Relaxed structures: Pnma CaSc2O4(100) on P63/mmc GaS(0001)

2 cells of CaSc2O4(100) on 6 of GaS(0001), with [010] along [1-100]; the film is strained by −1.3% and −3.3% in the plane and +1.8% along its normal. The learned potential PET-MAD placed the film on the substrate, for up to three pairs of terminations. DFT then relaxed up to 6 Å on each side of the interface, with the rest of the substrate held and the rest of the film rigid, and the same atoms of each slab alone.

The interface (16 Ca, 36 Ga, 64 O, 36 S and 32 Sc atoms), relaxed in r2SCAN+rVV10:
184
Lattice="0 6.198 0 -10.7352 0 0 0 0 56" pbc="T T F"
S -7.157 2.069 7.359
S -3.578 2.069 7.359
S 0 2.069 7.359
S -8.946 5.168 7.359
S -5.368 5.168 7.359
S -1.789 5.168 7.359
Ga -8.946 1.036 8.439
Ga -5.368 1.036 8.439
Ga -1.789 1.036 8.439
Ga -7.157 4.135 8.439
Ga -3.579 4.135 8.439
Ga 0 4.135 8.439
Ga -8.944 1.032 10.885
Ga -5.366 1.032 10.885
Ga -1.787 1.032 10.885
Ga -10.733 4.131 10.885
Ga -7.155 4.131 10.885
Ga -3.576 4.131 10.885
S -7.157 2.066 11.961
S -3.578 2.066 11.961
S 0 2.066 11.961
S -8.946 5.165 11.961
S -5.368 5.165 11.961
S -1.789 5.165 11.961
S -8.946 1.033 15.112
S -5.368 1.033 15.112
S -1.789 1.033 15.112
S -7.157 4.132 15.112
S -3.578 4.132 15.112
S 0 4.132 15.112
Ga -7.157 2.066 16.186
Ga -3.578 2.066 16.186
Ga 0 2.066 16.186
Ga -8.946 5.165 16.186
Ga -5.368 5.165 16.186
Ga -1.789 5.165 16.186
Ga -7.157 2.066 18.623
Ga -3.578 2.066 18.623
Ga 0 2.066 18.623
Ga -8.946 5.165 18.623
Ga -5.368 5.165 18.623
Ga -1.789 5.165 18.623
S -8.946 1.033 19.696
S -5.368 1.033 19.696
S -1.789 1.033 19.696
S -7.157 4.132 19.696
S -3.578 4.132 19.696
S 0 4.132 19.696
S -7.157 2.066 22.847
S -3.578 2.066 22.847
S 0 2.066 22.847
S -8.946 5.165 22.847
S -5.368 5.165 22.847
S -1.789 5.165 22.847
Ga -8.951 1.029 23.943
Ga -5.363 1.038 23.876
Ga -1.786 1.032 23.937
Ga -10.734 4.128 23.947
Ga -7.168 4.137 23.904
Ga -3.572 4.131 23.912
Ga -5.35 1.074 26.279
Ga -7.226 4.15 26.327
Ga -3.513 4.121 26.343
Ga -8.988 0.988 26.4
Ga -1.755 1.024 26.394
Ga -10.714 4.113 26.409
S -7.138 2.07 27.346
S -5.359 5.173 27.303
S -3.588 2.068 27.43
S -10.732 2.056 27.503
S -8.944 5.152 27.502
S -1.786 5.159 27.475
Ca -6.031 2.142 30.109
Ca -6.041 5.241 30.143
O -7.712 0.588 30.254
O -7.709 3.689 30.253
O -4.506 0.591 30.87
O -4.504 3.69 30.867
O -10.495 2.14 31.473
Sc -8.532 2.139 31.457
O -10.498 5.239 31.472
Sc -8.539 5.238 31.462
Sc -3.158 2.141 31.579
Sc -3.154 5.239 31.577
O -2.083 0.592 32.096
O -2.084 3.689 32.098
O -6.571 2.14 32.383
O -6.579 5.239 32.401
Sc -0.141 0.592 32.744
Sc -0.141 3.689 32.744
O -8.81 0.591 32.955
O -8.81 3.689 32.955
Sc -5.497 0.591 33.05
Sc -5.498 3.689 33.051
O -4.046 2.14 33.383
O -4.046 5.239 33.381
O -0.785 2.141 34.2
O -0.786 5.24 34.2
Ca -2.591 0.591 34.588
Ca -8.121 2.141 34.589
Ca -2.591 3.691 34.587
Ca -8.119 5.24 34.589
O -6.172 0.59 34.981
O -6.172 3.687 34.981
O -9.405 0.594 35.791
O -9.405 3.692 35.791
O -3.492 2.144 36.203
Sc -0.097 2.14 36.201
O -3.492 5.243 36.203
Sc -0.097 5.239 36.201
Sc -5.533 2.137 36.299
Sc -5.533 5.236 36.299
O -1.274 0.59 36.751
O -1.274 3.689 36.751
O -7.362 2.14 37.207
O -7.362 5.239 37.207
Sc -3.103 0.599 37.66
Sc -3.103 3.698 37.66
Sc -8.538 0.589 37.759
O -5.144 0.589 37.755
Sc -8.538 3.688 37.759
O -5.144 3.687 37.755
O -9.967 2.139 38.166
O -9.967 5.238 38.166
O -2.47 2.146 38.976
O -2.47 5.245 38.976
Ca -0.574 0.578 39.352
Ca -5.944 2.131 39.404
Ca -0.574 3.677 39.352
Ca -5.944 5.23 39.404
O -7.84 0.594 39.778
O -7.84 3.693 39.778
O -4.6 0.59 40.589
O -4.6 3.689 40.589
O -10.513 2.138 41
Sc -3.171 2.142 40.996
O -10.513 5.237 41
Sc -3.171 5.241 40.996
Sc -8.472 2.145 41.097
Sc -8.472 5.244 41.097
O -1.996 0.593 41.548
O -1.996 3.692 41.548
O -6.642 2.14 42.003
O -6.642 5.239 42.003
Sc -0.166 0.583 42.457
Sc -0.166 3.682 42.457
O -8.86 0.593 42.551
Sc -5.466 0.592 42.554
O -8.86 3.692 42.551
Sc -5.466 3.691 42.554
O -4.038 2.143 42.964
O -4.038 5.242 42.964
O -0.801 2.137 43.771
O -0.801 5.236 43.771
Ca -2.761 0.592 44.176
Ca -7.952 2.141 44.171
Ca -2.761 3.691 44.176
Ca -7.952 5.239 44.171
O -6.154 0.591 44.536
O -6.154 3.69 44.536
O -9.421 0.591 45.373
O -9.421 3.69 45.373
Sc -0.134 2.141 45.708
Sc -0.134 5.24 45.708
O -3.437 2.141 45.799
O -3.437 5.24 45.799
Sc -5.503 2.142 46
Sc -5.503 5.241 46
O -1.202 0.592 46.367
O -1.202 3.691 46.367
O -7.458 2.141 46.625
O -7.458 5.24 46.625
Sc -8.516 0.591 47.173
Sc -8.516 3.69 47.173
O -5.135 0.591 47.25
Sc -3.177 0.592 47.305
O -5.135 3.69 47.25
Sc -3.177 3.691 47.305
O -9.856 2.14 47.924
O -9.856 5.239 47.924
O -2.321 2.142 48.492
O -2.321 5.241 48.492
Ca -0.683 0.592 48.642
Ca -0.683 3.691 48.642

The strained slab of Pnma CaSc2O4(100) alone (16 Ca, 64 O and 32 Sc atoms), relaxed in r2SCAN+rVV10:
112
Lattice="0 6.198 0 -10.7352 0 0 0 0 32" pbc="T T F"
Ca -6.04 2.144 6.738
Ca -6.04 5.243 6.737
O -7.679 0.594 6.884
O -7.679 3.693 6.885
O -4.483 0.594 7.449
O -4.483 3.693 7.448
O -10.489 2.144 8.118
Sc -8.529 2.143 8.075
O -10.489 5.243 8.118
Sc -8.528 5.242 8.075
Sc -3.145 2.143 8.2
Sc -3.145 5.242 8.2
O -2.082 0.594 8.737
O -2.082 3.693 8.738
O -6.558 2.144 8.997
O -6.557 5.242 8.997
Sc -0.131 0.594 9.378
Sc -0.131 3.693 9.378
O -8.794 0.594 9.578
O -8.794 3.693 9.578
Sc -5.496 0.594 9.673
Sc -5.496 3.693 9.674
O -4.046 2.143 9.997
O -4.046 5.242 9.997
O -0.782 2.144 10.831
O -0.782 5.243 10.831
Ca -2.586 0.594 11.21
Ca -8.118 2.145 11.211
Ca -2.586 3.693 11.21
Ca -8.118 5.244 11.211
O -6.168 0.592 11.6
O -6.169 3.691 11.6
O -9.401 0.596 12.415
O -9.401 3.695 12.415
O -3.488 2.146 12.827
Sc -0.093 2.143 12.824
O -3.488 5.245 12.827
Sc -0.093 5.242 12.824
Sc -5.529 2.14 12.922
Sc -5.529 5.239 12.922
O -1.27 0.593 13.375
O -1.27 3.692 13.375
O -7.358 2.143 13.831
O -7.358 5.242 13.831
Sc -3.099 0.602 14.283
Sc -3.099 3.7 14.283
Sc -8.534 0.592 14.383
O -5.14 0.591 14.378
Sc -8.534 3.691 14.383
O -5.14 3.69 14.378
O -9.963 2.142 14.79
O -9.963 5.241 14.79
O -2.466 2.148 15.6
O -2.466 5.247 15.6
Ca -0.57 0.581 15.975
Ca -5.94 2.134 16.028
Ca -0.57 3.68 15.975
Ca -5.94 5.233 16.028
O -7.836 0.597 16.402
O -7.836 3.696 16.402
O -4.596 0.593 17.212
O -4.596 3.692 17.212
O -10.509 2.141 17.623
Sc -3.167 2.144 17.619
O -10.509 5.24 17.623
Sc -3.167 5.243 17.619
Sc -8.468 2.147 17.72
Sc -8.468 5.246 17.72
O -1.992 0.596 18.172
O -1.992 3.695 18.172
O -6.638 2.143 18.626
O -6.638 5.242 18.626
Sc -0.162 0.586 19.081
Sc -0.162 3.684 19.081
O -8.855 0.596 19.174
Sc -5.462 0.595 19.178
O -8.855 3.695 19.174
Sc -5.462 3.694 19.178
O -4.034 2.145 19.587
O -4.034 5.244 19.587
O -0.797 2.14 20.395
O -0.797 5.239 20.395
Ca -2.757 0.595 20.8
Ca -7.948 2.143 20.794
Ca -2.757 3.694 20.8
Ca -7.948 5.242 20.794
O -6.15 0.594 21.159
O -6.15 3.692 21.159
O -9.417 0.594 21.997
O -9.417 3.693 21.997
Sc -0.13 2.144 22.331
Sc -0.13 5.243 22.331
O -3.433 2.144 22.422
O -3.433 5.243 22.422
Sc -5.499 2.145 22.623
Sc -5.499 5.244 22.623
O -1.198 0.594 22.99
O -1.198 3.693 22.99
O -7.454 2.144 23.249
O -7.454 5.243 23.249
Sc -8.512 0.594 23.797
Sc -8.512 3.693 23.797
O -5.131 0.594 23.873
Sc -3.173 0.594 23.929
O -5.131 3.693 23.873
Sc -3.173 3.693 23.929
O -9.852 2.143 24.547
O -9.852 5.242 24.547
O -2.317 2.145 25.116
O -2.317 5.244 25.116
Ca -0.679 0.595 25.266
Ca -0.679 3.693 25.266
